Relaxed structures from a DFT study of these cases:
- the reaction Al* + F* + Hacac(g) → Al(acac)* + HF(g) at a top Al atom (originally bonded to 4 F and 2 O) on amorphous AlOF
- the reaction Al(acac)* + 2 F* → Al vacancy + AlF2(acac)(g) at a top Al atom (originally bonded to 4 F and 2 O) on amorphous AlOF
- the reaction Al* + 3 F* → Al vacancy + AlF3(g) at a top Al atom (originally bonded to 4 F and 2 O) on amorphous AlOF
- the reaction Al* + 3 F* + Hacac(g) → Al vacancy + AlF2(acac)(g) + HF(g) at a top Al atom (originally bonded to 4 F and 2 O) on amorphous AlOF
- the vacancy left by removing a top Al atom (originally bonded to 4 F and 2 O) and 3 F on amorphous AlOF
- the reaction Al* + F* + Sn(acac)2(g) → Al(acac)* + SnF(acac)(g) at a top Al atom (originally bonded to 4 F and 2 O) on amorphous AlOF
- the reaction Al* + 3 F* + Sn(acac)2(g) → Al vacancy + AlF2(acac)(g) + SnF(acac)(g) at a top Al atom (originally bonded to 4 F and 2 O) on amorphous AlOF
- a top Al atom (originally bonded to 4 F and 2 O) carrying 1 acac (the surface has 1 F fewer) on amorphous AlOF

They can include metastable forms and reference structures, such as a clean host or a free molecule. Learned potentials proposed many of the starting structures, and made any amorphous part.

A slab (Al36C5F35H7O38), relaxed in r2SCAN+rVV10 with the first 50 atoms held:
121
Lattice="11.8 0 0 0 11.8 0 0 0 30" pbc="T T F"
F 10.697 7.894 6
F 9.956 0.698 6.312
F 0.081 10.541 6.388
F 7.578 2.884 6.626
F 10.168 3.12 6.922
Al 11.182 9.065 7.038
F 0.736 4.896 7.112
F 4.406 11.67 7.09
F 0.494 1.266 7.216
F 5.581 4.692 7.21
Al 8.903 1.732 7.39
Al 10.992 11.716 7.613
F 3.149 5.864 7.743
O 7.801 0.434 7.751
O 10.007 10.14 7.834
Al 11.315 3.894 7.93
F 7.989 8.231 7.868
F 2.638 10.022 7.952
Al 6.657 3.512 8.078
O 0.449 8.503 8.326
O 5.63 2.116 8.474
Al 1.987 4.706 8.517
Al 3.735 11.307 8.586
O 10.121 1.186 8.706
Al 4.669 5.369 8.722
Al 6.506 0.613 8.793
F 8.25 3.054 8.789
O 0.904 3.211 8.783
F 10.396 4.955 8.819
Al 1.187 1.349 8.881
O 0.516 11.398 8.9
O 2.969 1.115 9.017
O 3.532 3.892 8.958
O 5.281 7.063 9.12
Al 8.951 9.459 9.069
Al 6.886 7.761 9.151
Al 1.305 9.852 9.228
F 1.041 6.029 9.378
O 5.343 11.234 9.398
Al 4.187 2.355 9.492
O 6.14 4.533 9.494
Al 11.675 7.544 9.806
O 9.956 8.141 9.762
O 7.263 9.385 9.835
O 7.86 6.577 10.014
F 2.766 10.49 10.148
Al 9.255 0.782 10.188
F 3.42 5.972 10.242
F 9.342 10.8 10.253
O 7.462 0.971 10.381
F 0.786 1.448 10.612
O 0.788 8.86 10.694
Al 5.928 10.287 10.813
Al 6.99 5.269 10.885
Al 4.437 7.229 10.891
O 4.861 8.919 10.976
O 4.968 2.042 11.085
Al 9.272 7.106 11.103
O 10.993 6.397 11.167
Al 6.725 2.117 11.524
F 2.422 3.42 11.525
O 9.983 1.233 11.65
F 11.783 3.51 11.75
O 7.491 3.701 11.703
O 5.572 6.051 11.676
O 4.699 11.164 11.986
F 2.641 1.086 12.188
Al 1.116 2.154 12.166
Al 11.641 5.197 12.246
O 3.245 7.776 12.245
Al 3.74 9.614 12.266
O 8.236 5.975 12.358
Al 0.663 9.362 12.361
F 6.877 9.927 12.363
O 9.191 8.247 12.484
Al 4.556 1.04 12.62
O 2.12 10.254 12.833
O 11.026 10.265 12.773
Al 10.577 0.207 12.87
O 1.439 5.407 12.933
O 6.419 1.26 13.06
Al 2.849 4.139 13.117
O 0.429 0.851 13.204
Al 8.328 4.389 13.195
F 10.279 4.734 13.229
F 0.76 7.864 13.222
F 4.115 2.885 13.358
Al 5.454 5.994 13.419
Al 2.39 6.848 13.48
O 3.791 5.521 13.69
Al 8.152 7.353 13.673
Al 9.524 9.616 13.666
F 1.644 2.988 13.752
O 9.078 11.459 13.771
Al 1.914 11.742 13.804
O 6.317 7.453 13.853
F 4.633 9.381 13.868
F 8.636 2.973 14.041
F 6.593 4.762 13.968
Al 6.401 9.296 13.99
F 3.623 0.458 14.149
Al 7.541 0.504 14.247
O 8.054 8.983 14.522
F 6.429 10.949 14.673
O 8.818 6.153 14.832
O 10.549 8.744 14.905
F 2.436 7.381 15.064
F 1.438 11.326 15.338
F 7.659 1.195 15.742
H 9.503 3.927 16.048
C 9.474 6.05 15.959
C 10.847 8.217 16.016
H 1.045 8.673 16.436
C 10.357 6.973 16.49
C 9.214 4.772 16.68
H 11.751 10.005 16.737
H 8.14 4.659 16.846
C 0.059 8.928 16.845
H 10.774 6.676 17.443
H 9.741 4.713 17.628
H 0.029 8.627 17.889

A slab (Al36C5F35H7O38), relaxed in r2SCAN+rVV10 with the first 50 atoms held:
121
Lattice="11.8 0 0 0 11.8 0 0 0 30" pbc="T T F"
F 10.697 7.894 6
F 9.956 0.698 6.312
F 0.081 10.541 6.388
F 7.578 2.884 6.626
F 10.168 3.12 6.922
Al 11.182 9.065 7.038
F 0.736 4.896 7.112
F 4.406 11.67 7.09
F 0.494 1.266 7.216
F 5.581 4.692 7.21
Al 8.903 1.732 7.39
Al 10.992 11.716 7.613
F 3.149 5.864 7.743
O 7.801 0.434 7.751
O 10.007 10.14 7.834
Al 11.315 3.894 7.93
F 7.989 8.231 7.868
F 2.638 10.022 7.952
Al 6.657 3.512 8.078
O 0.449 8.503 8.326
O 5.63 2.116 8.474
Al 1.987 4.706 8.517
Al 3.735 11.307 8.586
O 10.121 1.186 8.706
Al 4.669 5.369 8.722
Al 6.506 0.613 8.793
F 8.25 3.054 8.789
O 0.904 3.211 8.783
F 10.396 4.955 8.819
Al 1.187 1.349 8.881
O 0.516 11.398 8.9
O 2.969 1.115 9.017
O 3.532 3.892 8.958
O 5.281 7.063 9.12
Al 8.951 9.459 9.069
Al 6.886 7.761 9.151
Al 1.305 9.852 9.228
F 1.041 6.029 9.378
O 5.343 11.234 9.398
Al 4.187 2.355 9.492
O 6.14 4.533 9.494
Al 11.675 7.544 9.806
O 9.956 8.141 9.762
O 7.263 9.385 9.835
O 7.86 6.577 10.014
F 2.766 10.49 10.148
Al 9.255 0.782 10.188
F 3.42 5.972 10.242
F 9.342 10.8 10.253
O 7.462 0.971 10.381
F 0.758 1.44 10.602
O 0.799 8.852 10.692
Al 5.92 10.282 10.815
Al 6.999 5.26 10.902
Al 4.433 7.226 10.889
O 4.856 8.914 10.977
O 4.972 2.044 11.085
O 10.992 6.391 11.129
Al 9.278 7.105 11.099
Al 6.73 2.11 11.535
F 2.404 3.403 11.511
O 9.948 1.255 11.663
F 11.767 3.496 11.744
O 5.558 6.035 11.669
O 7.516 3.681 11.795
O 4.692 11.155 11.986
F 2.628 1.078 12.165
Al 1.102 2.138 12.154
Al 11.654 5.198 12.195
O 3.238 7.767 12.241
O 8.187 5.985 12.326
Al 3.724 9.604 12.269
Al 0.642 9.354 12.362
F 6.868 9.898 12.378
O 9.252 8.185 12.541
Al 4.529 1.035 12.606
O 10.997 10.272 12.675
Al 10.556 0.184 12.839
O 1.435 5.399 12.901
O 2.103 10.243 12.851
O 6.409 1.231 13.056
Al 2.826 4.13 13.101
O 0.408 0.841 13.191
F 10.29 4.809 13.179
F 0.738 7.846 13.206
F 4.09 2.868 13.346
Al 8.298 4.484 13.294
Al 5.406 5.972 13.407
Al 2.364 6.848 13.475
F 1.619 2.98 13.743
O 3.758 5.501 13.685
Al 8.12 7.325 13.654
Al 9.566 9.597 13.716
O 9.049 11.437 13.757
Al 1.889 11.729 13.823
O 6.288 7.415 13.853
F 4.622 9.358 13.861
F 6.5 4.705 13.952
Al 6.385 9.239 13.995
F 3.609 0.45 14.131
Al 7.483 0.399 14.213
O 8.857 3.159 14.376
O 8.049 8.921 14.524
O 8.606 5.889 14.733
F 6.401 10.877 14.703
F 10.622 9.092 14.942
F 2.448 7.369 15.051
H 11.284 2.104 15.305
F 1.423 11.438 15.381
C 9.542 3.26 15.462
F 7.568 1.18 15.673
H 9.834 1.151 15.658
C 10.347 2.083 15.876
C 9.199 5.691 15.892
C 9.64 4.432 16.237
H 10.025 7.613 16.227
C 9.403 6.874 16.75
H 10.609 2.119 16.93
H 8.444 7.371 16.925
H 10.173 4.347 17.173
H 9.862 6.606 17.696

A slab (Al36C5F35H7O38), relaxed in r2SCAN+rVV10 with the first 50 atoms held:
121
Lattice="11.8 0 0 0 11.8 0 0 0 30" pbc="T T F"
F 10.697 7.894 6
F 9.956 0.698 6.312
F 0.081 10.541 6.388
F 7.578 2.884 6.626
F 10.168 3.12 6.922
Al 11.182 9.065 7.038
F 0.736 4.896 7.112
F 4.406 11.67 7.09
F 0.494 1.266 7.216
F 5.581 4.692 7.21
Al 8.903 1.732 7.39
Al 10.992 11.716 7.613
F 3.149 5.864 7.743
O 7.801 0.434 7.751
O 10.007 10.14 7.834
Al 11.315 3.894 7.93
F 7.989 8.231 7.868
F 2.638 10.022 7.952
Al 6.657 3.512 8.078
O 0.449 8.503 8.326
O 5.63 2.116 8.474
Al 1.987 4.706 8.517
Al 3.735 11.307 8.586
O 10.121 1.186 8.706
Al 4.669 5.369 8.722
Al 6.506 0.613 8.793
F 8.25 3.054 8.789
O 0.904 3.211 8.783
F 10.396 4.955 8.819
Al 1.187 1.349 8.881
O 0.516 11.398 8.9
O 2.969 1.115 9.017
O 3.532 3.892 8.958
O 5.281 7.063 9.12
Al 8.951 9.459 9.069
Al 6.886 7.761 9.151
Al 1.305 9.852 9.228
F 1.041 6.029 9.378
O 5.343 11.234 9.398
Al 4.187 2.355 9.492
O 6.14 4.533 9.494
Al 11.675 7.544 9.806
O 9.956 8.141 9.762
O 7.263 9.385 9.835
O 7.86 6.577 10.014
F 2.766 10.49 10.148
Al 9.255 0.782 10.188
F 3.42 5.972 10.242
F 9.342 10.8 10.253
O 7.462 0.971 10.381
F 0.745 1.435 10.601
O 0.806 8.844 10.69
Al 5.949 10.308 10.815
Al 6.994 5.261 10.905
Al 4.463 7.209 10.929
O 4.954 2.038 11.073
Al 9.267 7.092 11.088
O 5.011 8.87 11.134
O 10.982 6.383 11.162
Al 6.705 2.128 11.503
F 2.397 3.393 11.511
O 9.963 1.174 11.68
O 7.504 3.679 11.719
O 5.564 6.011 11.716
F 11.762 3.464 11.771
O 4.709 11.13 12.036
F 2.649 1.062 12.112
F 7.192 10.553 12.14
Al 1.112 2.102 12.159
Al 11.616 5.164 12.234
O 3.265 7.746 12.273
O 8.178 5.957 12.353
Al 0.715 9.316 12.365
Al 3.84 9.552 12.406
O 9.13 8.226 12.455
Al 4.495 1.033 12.59
O 11.056 10.186 12.784
Al 10.597 0.123 12.861
O 1.414 5.366 12.922
O 2.165 10.193 12.886
O 6.391 1.22 13.013
Al 2.81 4.095 13.107
O 0.446 0.778 13.192
Al 8.306 4.389 13.245
F 10.24 4.725 13.2
F 0.762 7.809 13.206
F 4.092 2.838 13.338
Al 5.416 5.9 13.465
Al 2.377 6.799 13.483
Al 7.371 11.653 13.516
Al 8.029 7.352 13.617
F 1.628 2.929 13.743
O 3.747 5.455 13.702
Al 9.528 9.518 13.66
O 9.1 11.354 13.756
Al 1.888 11.662 13.857
F 6.541 4.649 13.964
O 6.253 7.3 14.044
F 4.67 9.327 13.99
F 3.556 0.459 14.145
F 8.614 3.058 14.211
O 7.965 8.976 14.45
F 6.419 10.912 14.746
O 8.762 6.163 14.786
O 10.509 8.66 14.908
Al 6.228 8.978 14.856
F 2.405 7.331 15.065
F 1.377 11.269 15.383
C 9.207 6.126 16.013
C 10.721 8.175 16.062
H 8.993 4.032 16.276
H 0.947 8.53 16.446
F 5.848 8.809 16.451
C 10.081 7.032 16.59
H 7.635 4.983 16.836
C 8.728 4.955 16.798
H 11.731 9.915 16.756
C 11.781 8.834 16.87
H 10.361 6.794 17.606
H 9.126 4.941 17.808
H 11.753 8.544 17.918

A slab (Al36C5F35H7O38), relaxed in r2SCAN+rVV10 with the first 50 atoms held:
121
Lattice="11.8 0 0 0 11.8 0 0 0 30" pbc="T T F"
F 10.697 7.894 6
F 9.956 0.698 6.312
F 0.081 10.541 6.388
F 7.578 2.884 6.626
F 10.168 3.12 6.922
Al 11.182 9.065 7.038
F 0.736 4.896 7.112
F 4.406 11.67 7.09
F 0.494 1.266 7.216
F 5.581 4.692 7.21
Al 8.903 1.732 7.39
Al 10.992 11.716 7.613
F 3.149 5.864 7.743
O 7.801 0.434 7.751
O 10.007 10.14 7.834
Al 11.315 3.894 7.93
F 7.989 8.231 7.868
F 2.638 10.022 7.952
Al 6.657 3.512 8.078
O 0.449 8.503 8.326
O 5.63 2.116 8.474
Al 1.987 4.706 8.517
Al 3.735 11.307 8.586
O 10.121 1.186 8.706
Al 4.669 5.369 8.722
Al 6.506 0.613 8.793
F 8.25 3.054 8.789
O 0.904 3.211 8.783
F 10.396 4.955 8.819
Al 1.187 1.349 8.881
O 0.516 11.398 8.9
O 2.969 1.115 9.017
O 3.532 3.892 8.958
O 5.281 7.063 9.12
Al 8.951 9.459 9.069
Al 6.886 7.761 9.151
Al 1.305 9.852 9.228
F 1.041 6.029 9.378
O 5.343 11.234 9.398
Al 4.187 2.355 9.492
O 6.14 4.533 9.494
Al 11.675 7.544 9.806
O 9.956 8.141 9.762
O 7.263 9.385 9.835
O 7.86 6.577 10.014
F 2.766 10.49 10.148
Al 9.255 0.782 10.188
F 3.42 5.972 10.242
F 9.342 10.8 10.253
O 7.462 0.971 10.381
F 0.73 1.428 10.595
O 0.818 8.834 10.689
Al 5.941 10.304 10.811
Al 6.993 5.261 10.91
Al 4.456 7.212 10.927
O 4.965 2.041 11.074
O 10.976 6.369 11.147
Al 9.271 7.097 11.092
O 5.006 8.869 11.137
Al 6.713 2.127 11.514
F 2.392 3.395 11.503
O 9.947 1.188 11.685
O 5.553 6.009 11.709
F 11.762 3.446 11.764
O 7.521 3.676 11.776
O 4.712 11.127 12.04
F 2.655 1.067 12.074
F 7.189 10.518 12.135
Al 1.121 2.085 12.152
Al 11.61 5.148 12.211
O 8.146 5.981 12.324
O 3.264 7.742 12.276
Al 0.712 9.307 12.367
Al 3.836 9.548 12.418
O 9.191 8.182 12.513
Al 4.48 1.033 12.583
O 11.055 10.192 12.72
Al 10.598 0.105 12.83
O 1.394 5.358 12.92
O 2.161 10.186 12.905
O 6.403 1.21 13.02
Al 2.793 4.092 13.102
O 0.442 0.77 13.188
F 10.211 4.688 13.155
F 0.751 7.798 13.202
F 4.081 2.831 13.332
Al 8.277 4.474 13.296
Al 5.374 5.905 13.454
Al 2.353 6.803 13.486
Al 7.377 11.624 13.492
Al 8.008 7.345 13.607
F 1.62 2.918 13.737
O 3.72 5.448 13.696
Al 9.581 9.509 13.722
O 9.102 11.352 13.747
F 6.462 4.618 13.939
Al 1.863 11.641 13.893
O 6.236 7.288 14.042
F 4.682 9.332 13.999
F 3.534 0.46 14.13
O 8.609 3.133 14.453
O 7.975 8.932 14.465
O 8.583 5.89 14.702
F 6.448 10.895 14.751
Al 6.233 8.965 14.857
F 10.557 8.92 14.964
F 2.452 7.349 15.051
F 1.36 11.332 15.432
C 8.949 3.203 15.691
H 10.091 1.429 15.887
C 8.88 5.682 15.96
H 8.377 1.221 16.195
C 9.219 1.897 16.354
C 9.078 4.39 16.427
H 9.688 7.589 16.384
F 5.904 8.777 16.464
C 8.993 6.867 16.83
H 8.022 7.373 16.883
H 9.406 2.001 17.419
H 9.347 4.29 17.468
H 9.313 6.598 17.833

A slab (Al36C5F35H7O38), relaxed in r2SCAN+rVV10 with the first 50 atoms held:
121
Lattice="11.8 0 0 0 11.8 0 0 0 30" pbc="T T F"
F 10.697 7.894 6
F 9.956 0.698 6.312
F 0.081 10.541 6.388
F 7.578 2.884 6.626
F 10.168 3.12 6.922
Al 11.182 9.065 7.038
F 0.736 4.896 7.112
F 4.406 11.67 7.09
F 0.494 1.266 7.216
F 5.581 4.692 7.21
Al 8.903 1.732 7.39
Al 10.992 11.716 7.613
F 3.149 5.864 7.743
O 7.801 0.434 7.751
O 10.007 10.14 7.834
Al 11.315 3.894 7.93
F 7.989 8.231 7.868
F 2.638 10.022 7.952
Al 6.657 3.512 8.078
O 0.449 8.503 8.326
O 5.63 2.116 8.474
Al 1.987 4.706 8.517
Al 3.735 11.307 8.586
O 10.121 1.186 8.706
Al 4.669 5.369 8.722
Al 6.506 0.613 8.793
F 8.25 3.054 8.789
O 0.904 3.211 8.783
F 10.396 4.955 8.819
Al 1.187 1.349 8.881
O 0.516 11.398 8.9
O 2.969 1.115 9.017
O 3.532 3.892 8.958
O 5.281 7.063 9.12
Al 8.951 9.459 9.069
Al 6.886 7.761 9.151
Al 1.305 9.852 9.228
F 1.041 6.029 9.378
O 5.343 11.234 9.398
Al 4.187 2.355 9.492
O 6.14 4.533 9.494
Al 11.675 7.544 9.806
O 9.956 8.141 9.762
O 7.263 9.385 9.835
O 7.86 6.577 10.014
F 2.766 10.49 10.148
Al 9.255 0.782 10.188
F 3.42 5.972 10.242
F 9.342 10.8 10.253
O 7.462 0.971 10.381
F 0.752 1.428 10.601
O 0.738 8.89 10.703
Al 7 5.252 10.923
Al 4.46 7.225 10.918
Al 5.993 10.316 10.86
Al 9.255 7.067 11.045
O 4.956 2.046 11.072
O 10.978 6.389 11.135
O 5.013 8.883 11.141
Al 6.708 2.129 11.522
F 2.393 3.417 11.503
O 9.995 1.223 11.654
F 11.771 3.463 11.747
O 5.557 6.017 11.711
O 7.521 3.673 11.816
O 4.727 11.136 12.047
F 2.651 1.082 12.099
Al 1.127 2.106 12.15
Al 11.625 5.165 12.175
O 3.209 7.775 12.216
F 7.359 10.4 12.158
O 8.177 5.972 12.3
O 9.051 8.236 12.358
Al 0.558 9.379 12.375
Al 3.793 9.571 12.376
Al 4.486 1.042 12.585
O 10.833 10.234 12.779
Al 10.554 0.216 12.908
O 1.395 5.4 12.9
O 2.068 10.216 12.871
O 6.321 1.303 13.058
Al 2.804 4.137 13.093
F 10.222 4.729 13.104
Al 8.955 9.842 13.117
O 0.43 0.803 13.213
F 0.657 7.868 13.213
F 4.06 2.873 13.341
Al 8.317 4.516 13.342
Al 5.403 5.937 13.46
Al 2.337 6.853 13.453
Al 8.051 7.353 13.602
F 1.607 2.968 13.731
O 3.729 5.506 13.684
O 8.971 11.595 13.744
Al 1.855 11.656 13.894
F 6.527 4.686 13.984
O 6.273 7.342 13.996
F 4.601 9.286 13.966
Al 7.343 0.396 14.143
F 3.518 0.463 14.145
O 8.038 8.99 14.419
O 8.73 3.236 14.554
F 8.641 6.044 14.644
F 6.34 10.858 14.615
Al 6.233 9.017 14.775
F 2.371 7.379 15.026
H 11.474 3.785 15.05
F 1.314 11.291 15.411
H 10.403 5.098 15.543
C 9.523 3.136 15.57
O 7.412 1.164 15.71
C 10.681 4.068 15.749
F 5.918 8.875 16.39
C 9.362 2.148 16.547
C 8.319 1.234 16.616
H 11.082 3.988 16.755
H 10.081 2.139 17.352
H 8.089 11.078 17.39
C 8.174 0.301 17.766
H 7.229 0.513 18.273
H 8.996 0.374 18.472

A slab (Al36C5F35H7O38), relaxed in r2SCAN+rVV10 with the first 50 atoms held:
121
Lattice="11.8 0 0 0 11.8 0 0 0 30" pbc="T T F"
F 10.697 7.894 6
F 9.956 0.698 6.312
F 0.081 10.541 6.388
F 7.578 2.884 6.626
F 10.168 3.12 6.922
Al 11.182 9.065 7.038
F 0.736 4.896 7.112
F 4.406 11.67 7.09
F 0.494 1.266 7.216
F 5.581 4.692 7.21
Al 8.903 1.732 7.39
Al 10.992 11.716 7.613
F 3.149 5.864 7.743
O 7.801 0.434 7.751
O 10.007 10.14 7.834
Al 11.315 3.894 7.93
F 7.989 8.231 7.868
F 2.638 10.022 7.952
Al 6.657 3.512 8.078
O 0.449 8.503 8.326
O 5.63 2.116 8.474
Al 1.987 4.706 8.517
Al 3.735 11.307 8.586
O 10.121 1.186 8.706
Al 4.669 5.369 8.722
Al 6.506 0.613 8.793
F 8.25 3.054 8.789
O 0.904 3.211 8.783
F 10.396 4.955 8.819
Al 1.187 1.349 8.881
O 0.516 11.398 8.9
O 2.969 1.115 9.017
O 3.532 3.892 8.958
O 5.281 7.063 9.12
Al 8.951 9.459 9.069
Al 6.886 7.761 9.151
Al 1.305 9.852 9.228
F 1.041 6.029 9.378
O 5.343 11.234 9.398
Al 4.187 2.355 9.492
O 6.14 4.533 9.494
Al 11.675 7.544 9.806
O 9.956 8.141 9.762
O 7.263 9.385 9.835
O 7.86 6.577 10.014
F 2.766 10.49 10.148
Al 9.255 0.782 10.188
F 3.42 5.972 10.242
F 9.342 10.8 10.253
O 7.462 0.971 10.381
F 0.745 1.435 10.601
O 0.807 8.844 10.69
Al 5.948 10.308 10.814
Al 6.994 5.261 10.905
Al 4.463 7.209 10.93
O 4.954 2.038 11.073
Al 9.268 7.092 11.088
O 5.011 8.87 11.135
O 10.983 6.383 11.162
Al 6.705 2.128 11.503
F 2.398 3.394 11.511
O 9.963 1.175 11.68
O 7.504 3.679 11.718
O 5.564 6.011 11.716
F 11.762 3.464 11.77
O 4.709 11.129 12.036
F 2.65 1.063 12.11
F 7.192 10.553 12.139
Al 1.114 2.102 12.159
Al 11.616 5.164 12.234
O 3.265 7.746 12.273
O 8.178 5.957 12.353
Al 0.715 9.317 12.365
Al 3.84 9.552 12.407
O 9.133 8.224 12.456
Al 4.495 1.033 12.589
O 11.056 10.187 12.783
Al 10.597 0.124 12.86
O 1.414 5.366 12.924
O 2.165 10.192 12.886
O 6.39 1.22 13.013
Al 2.81 4.096 13.108
O 0.446 0.778 13.192
Al 8.306 4.387 13.243
F 10.239 4.723 13.199
F 0.761 7.81 13.207
F 4.092 2.839 13.338
Al 5.417 5.9 13.466
Al 2.377 6.799 13.484
Al 7.372 11.653 13.516
Al 8.03 7.352 13.618
F 1.628 2.929 13.743
O 3.747 5.456 13.703
Al 9.528 9.518 13.661
O 9.1 11.354 13.756
Al 1.887 11.661 13.858
F 6.543 4.649 13.964
O 6.254 7.3 14.045
F 4.67 9.326 13.991
F 3.555 0.459 14.144
F 8.615 3.059 14.213
O 7.966 8.976 14.45
F 6.419 10.913 14.746
O 8.766 6.169 14.787
O 10.512 8.671 14.913
Al 6.228 8.979 14.856
F 2.404 7.331 15.066
F 1.377 11.27 15.384
C 9.206 6.135 16.015
C 10.718 8.185 16.068
H 9.009 4.041 16.284
H 0.944 8.525 16.466
F 5.849 8.809 16.451
C 10.074 7.044 16.594
H 7.635 4.979 16.824
C 8.729 4.962 16.8
H 11.739 9.922 16.759
C 11.778 8.841 16.88
H 10.35 6.808 17.612
H 9.116 4.956 17.814
H 11.738 8.557 17.929

A slab (Al36C5F35H7O38), relaxed in r2SCAN+rVV10 with the first 50 atoms held:
121
Lattice="11.8 0 0 0 11.8 0 0 0 30" pbc="T T F"
F 10.697 7.894 6
F 9.956 0.698 6.312
F 0.081 10.541 6.388
F 7.578 2.884 6.626
F 10.168 3.12 6.922
Al 11.182 9.065 7.038
F 0.736 4.896 7.112
F 4.406 11.67 7.09
F 0.494 1.266 7.216
F 5.581 4.692 7.21
Al 8.903 1.732 7.39
Al 10.992 11.716 7.613
F 3.149 5.864 7.743
O 7.801 0.434 7.751
O 10.007 10.14 7.834
Al 11.315 3.894 7.93
F 7.989 8.231 7.868
F 2.638 10.022 7.952
Al 6.657 3.512 8.078
O 0.449 8.503 8.326
O 5.63 2.116 8.474
Al 1.987 4.706 8.517
Al 3.735 11.307 8.586
O 10.121 1.186 8.706
Al 4.669 5.369 8.722
Al 6.506 0.613 8.793
F 8.25 3.054 8.789
O 0.904 3.211 8.783
F 10.396 4.955 8.819
Al 1.187 1.349 8.881
O 0.516 11.398 8.9
O 2.969 1.115 9.017
O 3.532 3.892 8.958
O 5.281 7.063 9.12
Al 8.951 9.459 9.069
Al 6.886 7.761 9.151
Al 1.305 9.852 9.228
F 1.041 6.029 9.378
O 5.343 11.234 9.398
Al 4.187 2.355 9.492
O 6.14 4.533 9.494
Al 11.675 7.544 9.806
O 9.956 8.141 9.762
O 7.263 9.385 9.835
O 7.86 6.577 10.014
F 2.766 10.49 10.148
Al 9.255 0.782 10.188
F 3.42 5.972 10.242
F 9.342 10.8 10.253
O 7.462 0.971 10.381
F 0.73 1.428 10.595
O 0.818 8.834 10.689
Al 5.941 10.304 10.811
Al 6.993 5.261 10.91
Al 4.456 7.212 10.927
O 4.965 2.041 11.074
O 10.975 6.369 11.147
Al 9.27 7.097 11.092
O 5.006 8.869 11.137
Al 6.713 2.127 11.514
F 2.392 3.395 11.503
O 9.947 1.188 11.686
O 5.553 6.009 11.708
F 11.762 3.446 11.764
O 7.521 3.676 11.776
O 4.712 11.127 12.04
F 2.655 1.067 12.075
F 7.189 10.518 12.136
Al 1.12 2.085 12.152
Al 11.61 5.147 12.211
O 8.146 5.981 12.324
O 3.264 7.743 12.275
Al 0.712 9.308 12.367
Al 3.835 9.548 12.417
O 9.191 8.182 12.513
Al 4.48 1.033 12.583
O 11.055 10.192 12.721
Al 10.598 0.105 12.83
O 1.394 5.358 12.92
O 2.16 10.186 12.905
O 6.403 1.209 13.02
Al 2.793 4.092 13.102
O 0.442 0.77 13.188
F 10.211 4.688 13.155
F 0.751 7.798 13.202
F 4.081 2.831 13.332
Al 8.277 4.474 13.296
Al 5.374 5.905 13.453
Al 2.353 6.803 13.486
Al 7.377 11.624 13.492
Al 8.007 7.345 13.607
F 1.62 2.918 13.737
O 3.72 5.449 13.695
Al 9.581 9.509 13.722
O 9.102 11.352 13.748
F 6.461 4.618 13.939
Al 1.863 11.641 13.893
O 6.235 7.288 14.042
F 4.681 9.332 13.999
F 3.534 0.46 14.13
O 8.607 3.133 14.454
O 7.975 8.932 14.464
O 8.583 5.891 14.701
F 6.447 10.895 14.751
Al 6.232 8.965 14.857
F 10.556 8.919 14.964
F 2.452 7.349 15.051
F 1.36 11.332 15.431
C 8.937 3.203 15.694
H 10.063 1.418 15.892
C 8.873 5.682 15.961
H 8.348 1.228 16.205
C 9.198 1.896 16.36
C 9.065 4.39 16.431
H 9.681 7.588 16.387
F 5.904 8.776 16.464
C 8.985 6.868 16.832
H 8.013 7.375 16.881
H 9.386 2.001 17.424
H 9.327 4.29 17.473
H 9.301 6.599 17.835
